Relaxed structures from a DFT study of gaseous B2(OH)4; name: tetrahydroxydiboron

They can include metastable forms and fragments. An ion may have rearranged or come apart. Learned potentials proposed many of the starting structures.

The neutral form of the molecule with SMILES OB(O)B(O)O (2 B, 4 H and 4 O atoms, singlet), relaxed in ωB97X-D3(BJ):
10
pbc="F F F"
O 0.352 1.108 -1.547
B 0.645 0.388 -0.417
O 1.952 0.326 -0.01
B -0.645 -0.389 0.416
O -1.952 -0.326 0.01
O -0.352 -1.108 1.547
H 1.134 1.506 -1.946
H 2.054 -0.199 0.79
H -2.055 0.2 -0.789
H -1.134 -1.506 1.946

The cation of the molecule with SMILES OB(O)B(O)O (2 B, 4 H and 4 O atoms, charge +1, doublet), relaxed in ωB97X-D3(BJ):
10
pbc="F F F"
O 0.328 1.093 -1.535
B 0.801 0.459 -0.484
O 1.946 0.24 0.118
B -0.801 -0.459 0.484
O -1.946 -0.24 -0.118
O -0.328 -1.093 1.535
H 0.926 1.586 -2.118
H 2.015 -0.293 0.921
H -2.015 0.293 -0.921
H -0.926 -1.586 2.118

The neutral form of the molecule with SMILES O[B]B(O)O (2 B, 3 H and 3 O atoms, doublet), relaxed in ωB97X-D3(BJ):
8
pbc="F F F"
O 1.919 0.738 -0.773
B 1.102 -0.178 -0.24
B -0.56 -0.201 0.075
O -1.401 -0.702 -0.881
O -1.112 0.145 1.29
H 2.843 0.475 -0.836
H -2.311 -0.753 -0.566
H -0.481 0.475 1.932

The anion of the molecule with SMILES O[B]B(O)O (2 B, 3 H and 3 O atoms, charge -1, singlet), relaxed in ωB97X-D3(BJ):
8
pbc="F F F"
O 1.984 0.331 -0.818
B 1.132 -0.387 0.036
B -0.542 -0.077 0
O -1.469 -0.466 -0.972
O -1.151 0.445 1.157
H 2.877 0.047 -0.635
H -2.358 -0.386 -0.607
H -0.472 0.494 1.839

The neutral form of the molecule with SMILES [O]B(O)B(O)O (2 B, 3 H and 4 O atoms, doublet), relaxed in ωB97X-D3(BJ):
9
pbc="F F F"
O -1.218 -1.66 -0.133
B -1.166 -0.37 -0.125
O -2.06 0.652 -0.215
B 0.602 -0.037 0.062
O 1.557 -0.988 0.166
O 0.897 1.291 0.091
H -1.634 1.513 -0.171
H 1.181 -1.874 0.132
H 1.84 1.473 0.195

The cation of the molecule with SMILES [O]B(O)B(O)O (2 B, 3 H and 4 O atoms, charge +1, singlet), relaxed in ωB97X-D3(BJ):
9
pbc="F F F"
O -0.324 -0.663 -0.124
B -1.496 -0.254 0.069
O -2.701 0.032 0.336
B 1.021 -0.062 -0.041
O 2.087 -0.834 -0.213
O 0.966 1.252 0.207
H -3.341 0.592 -0.123
H 1.975 -1.774 -0.386
H 1.813 1.71 0.275

The anion of the molecule with SMILES [O]B(O)B(O)O (2 B, 3 H and 4 O atoms, charge -1, singlet), relaxed in ωB97X-D3(BJ):
9
pbc="F F F"
O 0.605 -1.811 -0.108
B 0.631 -0.511 -0.18
O 1.779 0.266 -0.591
B -0.813 0.353 0.247
O -1.064 1.723 0.261
O -1.866 -0.452 0.629
H 2.466 -0.383 -0.783
H -0.256 2.157 -0.022
H -1.482 -1.342 0.548
